Relaxed crystal structures

AgIn5Se4S4 (P-42m), relaxed in r2SCAN+rVV10:
{"group": "P-42m", "cell": {"a": 5.714, "c": 11.512}, "sites": [["Ag", "1a", 0, 0, 0], ["In", "1b", 0.5, 0.5, 0.5], ["In", "4m", 0, 0.5, 0.2567], ["Se", "4n", 0.275, 0.275, 0.123], ["S", "4n", 0.2343, 0.2343, 0.6083]]}

AgIn5Te8 (C2), relaxed in r2SCAN+rVV10:
{"group": "C2", "cell": {"a": 8.867, "b": 12.479, "c": 8.872, "beta": 89.76}, "sites": [["Ag", "2a", 0, 0, 0], ["In", "2a", 0, 0.4846, 0], ["In", "2b", 0, 0.0083, 0.5], ["In", "2b", 0, 0.4942, 0.5], ["In", "4c", 0.2367, 0.2461, 0.7545], ["Te", "4c", 0.0184, 0.632, 0.7522], ["Te", "4c", 0.0333, 0.1346, 0.2461], ["Te", "4c", 0.2425, 0.86, 0.9768], ["Te", "4c", 0.2446, 0.8605, 0.5254]]}
